Relaxed structures from a DFT study of MgCp2 adsorbed on bare monoclinic ZrO2(-111)

They can include metastable forms and reference structures, such as a clean host or a free molecule. Learned potentials proposed many of the starting structures, and made any amorphous part.

A slab (C10H10MgO72Zr36), relaxed in r2SCAN+rVV10 with the first 36 atoms held:
129
Lattice="11.9703 0 0 -4.9808 11.1149 0 0 0 30" pbc="T T F"
O 8.003 3.232 5
O 2.352 6.937 5
O -3.298 10.642 5
O 10.682 0.442 5.446
O 5.032 4.147 5.446
O -0.619 7.852 5.446
O 4.436 0.532 5.537
O -1.214 4.237 5.537
O 5.106 7.942 5.537
O 8.232 0.659 5.926
Zr 9.528 2.347 5.899
O 2.582 4.364 5.926
Zr 3.877 6.052 5.899
O -3.069 8.069 5.926
Zr -1.773 9.757 5.899
O 1.8 2.027 6.142
O 8.12 5.732 6.142
O 2.47 9.437 6.142
Zr 3.832 2.599 6.155
Zr -1.819 6.304 6.155
Zr 4.501 10.009 6.155
Zr 6.307 0.128 6.431
Zr 0.589 0.353 6.428
Zr 0.657 3.833 6.431
Zr 6.909 4.058 6.428
Zr 6.976 7.538 6.431
Zr 1.258 7.763 6.428
O 5.876 2.143 6.948
O 0.226 5.848 6.948
O 6.546 9.553 6.948
O -0.562 2.257 7.149
O 5.758 5.962 7.149
O 0.108 9.667 7.149
O 8.593 3.098 7.498
O 2.943 6.803 7.498
O -2.708 10.508 7.498
O 3.774 2.945 8.144
O -1.876 6.664 8.141
O 4.436 10.367 8.134
O 6.687 0.22 8.514
O 1.044 3.917 8.511
O 7.363 7.614 8.514
O 0.236 0.303 8.729
O 6.566 4.002 8.745
O 0.915 7.713 8.739
Zr -0.114 5.775 9.045
Zr 5.528 2.067 9.076
Zr 6.213 9.483 9.069
O 4.248 0.462 9.227
O -1.401 4.178 9.203
O 4.927 7.882 9.224
Zr -0.293 2.294 9.263
Zr 6.054 5.989 9.282
Zr 0.399 9.705 9.291
Zr 8.614 3.605 9.52
Zr 2.97 7.319 9.506
Zr -2.687 10.969 9.505
O 9.734 1.736 9.587
O 4.082 5.429 9.573
O -1.55 9.12 9.591
Zr 8.453 0.129 9.763
Zr 2.834 3.838 9.763
Zr -2.861 7.543 9.78
O 1.766 1.874 10.047
O 8.121 5.594 10.079
O 2.448 9.312 10.07
O 7.294 1.974 10.32
O 1.646 5.672 10.295
O -3.987 9.388 10.281
O 5.203 10.389 10.643
O 4.556 2.935 10.701
O -1.084 6.643 10.677
O -0.272 2.797 11.32
O 6.048 6.396 11.294
O 0.42 10.183 11.328
O 3.233 7.361 11.628
O 8.908 3.626 11.669
O -2.393 11.048 11.674
O 8.121 0.053 11.894
O 2.466 3.724 11.873
O -3.199 7.464 11.889
Zr 1.441 1.77 12.182
Zr 7.665 2.068 12.395
Zr 7.749 5.536 12.375
Zr 2.023 5.762 12.353
Zr 2.116 9.229 12.367
O 0.182 0.186 12.504
Zr -3.632 9.481 12.485
O 6.361 8.895 12.561
O 6.535 3.86 12.686
Zr -1.135 6.987 12.655
O 0.9 7.554 12.672
Zr 5.18 10.686 12.667
Zr 4.485 3.308 12.776
Zr 5.118 7.253 12.847
O 5.691 1.528 12.882
Zr -1.185 3.522 12.928
O 0.123 5.203 12.925
Zr -0.5 10.905 12.94
O 3.906 5.405 13.19
O -1.654 9.019 13.226
O 9.556 1.704 13.306
O -2.33 5.413 13.359
O 3.973 9.123 13.369
O 3.143 1.715 13.486
O 0.474 2.63 13.837
O 6.659 6.41 13.789
O 1.034 10.058 13.823
H 8.041 8.505 14.795
H 5.492 4.215 14.937
C -4.16 9.55 15.013
H 5.564 9.493 15.05
Mg 1.946 2.093 15.068
C 6.481 10.029 15.262
C 4.716 3.612 15.404
H 3.103 5.128 15.664
C -3.269 10.433 15.666
H -2.204 10.275 15.786
H 5.745 1.685 15.869
C 3.485 4.14 15.873
C 11.546 0.083 16.003
C 4.902 2.346 16.019
C 0.946 0.347 16.261
H 10.713 0.683 16.341
C 3.803 2.082 16.834
C 2.918 3.207 16.764
H 1.305 1.034 17.021
H 2.054 3.386 17.395
H 3.668 1.204 17.452

A slab (C10H10MgO72Zr36), relaxed in r2SCAN+rVV10 with the first 36 atoms held:
129
Lattice="11.9703 0 0 -4.9808 11.1149 0 0 0 30" pbc="T T F"
O 8.003 3.232 5
O 2.352 6.937 5
O -3.298 10.642 5
O 10.682 0.442 5.446
O 5.032 4.147 5.446
O -0.619 7.852 5.446
O 4.436 0.532 5.537
O -1.214 4.237 5.537
O 5.106 7.942 5.537
O 8.232 0.659 5.926
Zr 9.528 2.347 5.899
O 2.582 4.364 5.926
Zr 3.877 6.052 5.899
O -3.069 8.069 5.926
Zr -1.773 9.757 5.899
O 1.8 2.027 6.142
O 8.12 5.732 6.142
O 2.47 9.437 6.142
Zr 3.832 2.599 6.155
Zr -1.819 6.304 6.155
Zr 4.501 10.009 6.155
Zr 6.307 0.128 6.431
Zr 0.589 0.353 6.428
Zr 0.657 3.833 6.431
Zr 6.909 4.058 6.428
Zr 6.976 7.538 6.431
Zr 1.258 7.763 6.428
O 5.876 2.143 6.948
O 0.226 5.848 6.948
O 6.546 9.553 6.948
O -0.562 2.257 7.149
O 5.758 5.962 7.149
O 0.108 9.667 7.149
O 8.593 3.098 7.498
O 2.943 6.803 7.498
O -2.708 10.508 7.498
O 3.772 2.932 8.14
O -1.878 6.666 8.139
O 4.435 10.357 8.136
O 6.69 0.215 8.512
O 1.039 3.914 8.51
O 7.361 7.617 8.516
O 0.237 0.301 8.726
O 6.564 3.998 8.743
O 0.915 7.716 8.733
Zr -0.118 5.777 9.045
Zr 5.538 2.058 9.057
Zr 6.216 9.482 9.069
O 4.257 0.462 9.243
O -1.401 4.177 9.213
O 4.931 7.877 9.242
Zr -0.293 2.283 9.271
Zr 6.055 5.988 9.285
Zr 0.401 9.698 9.294
Zr 8.613 3.602 9.518
Zr 2.969 7.31 9.511
Zr -2.685 10.976 9.513
O 9.726 1.73 9.58
O 4.081 5.421 9.564
O -1.547 9.129 9.598
Zr 2.807 3.846 9.739
Zr 8.453 0.122 9.768
Zr -2.863 7.548 9.781
O 1.771 1.867 10.056
O 8.122 5.592 10.073
O 2.454 9.298 10.078
O 7.285 1.966 10.324
O 1.645 5.688 10.292
O -3.977 9.402 10.282
O 5.208 10.391 10.642
O 4.564 2.949 10.677
O -1.085 6.662 10.659
O -0.278 2.763 11.31
O 6.047 6.368 11.304
O 0.433 10.16 11.34
O 3.242 7.338 11.649
O 8.889 3.617 11.664
O -2.364 11.082 11.725
O 2.446 3.734 11.822
O 8.119 0.037 11.894
O -3.207 7.455 11.884
Zr 1.442 1.78 12.228
Zr 7.662 2.052 12.404
Zr 7.749 5.53 12.385
Zr 2.033 5.741 12.378
Zr 2.133 9.206 12.378
O 0.193 0.176 12.496
Zr -3.614 9.479 12.498
Zr -1.129 6.971 12.638
O 6.367 8.89 12.556
Zr 4.493 3.316 12.663
O 6.547 3.843 12.749
O 0.918 7.529 12.709
Zr 5.192 10.682 12.663
O 0.099 5.181 12.821
O 5.674 1.517 12.886
Zr -1.209 3.525 12.899
Zr 5.136 7.253 12.858
Zr -0.48 10.877 12.948
O 3.959 5.342 13.171
O -1.615 8.985 13.173
O 9.542 1.689 13.298
O -2.334 5.409 13.363
O 3.991 9.12 13.381
O 3.145 1.913 13.562
O 0.408 2.641 13.807
O 6.676 6.422 13.797
O 1.049 10.039 13.834
H 7.955 8.408 14.767
H 2.062 5.844 15.01
C -4.081 9.482 14.959
Mg 1.874 2.556 15.112
H 5.666 9.729 15.186
C 6.662 10.15 15.292
H -1.986 9.978 15.51
C -3.025 10.278 15.463
H 4.32 4.506 15.613
C 2.137 4.966 15.642
C -0.015 0.214 15.959
C 3.332 4.288 15.995
C 1.399 0.307 16.057
H 11.243 0.938 16.332
C 1.088 4.466 16.446
H 0.058 4.792 16.421
H 1.947 0.965 16.723
C 3.014 3.362 17.015
C 1.625 3.475 17.293
H 3.715 2.713 17.521
H 1.076 2.907 18.03

The free adsorbate (C10H10Mg), relaxed in r2SCAN+rVV10:
21
C10H10Mg
Mg -0.001 0.001 -0.002
C 1.534 1.377 -1.072
C 2.199 0.746 0.009
C 1.589 1.181 1.213
C 0.546 2.081 0.876
C 0.512 2.202 -0.537
H 1.772 1.261 -2.119
H 3.033 0.065 -0.069
H 1.878 0.889 2.212
H -0.099 2.594 1.573
H -0.165 2.823 -1.104
C -1.289 -1.583 1.106
C -2.159 -0.801 0.305
C -1.809 -1.009 -1.053
C -0.722 -1.92 -1.091
C -0.401 -2.274 0.244
H -1.308 -1.65 2.184
H -2.957 -0.169 0.665
H -2.294 -0.564 -1.909
H -0.234 -2.289 -1.981
H 0.375 -2.961 0.549
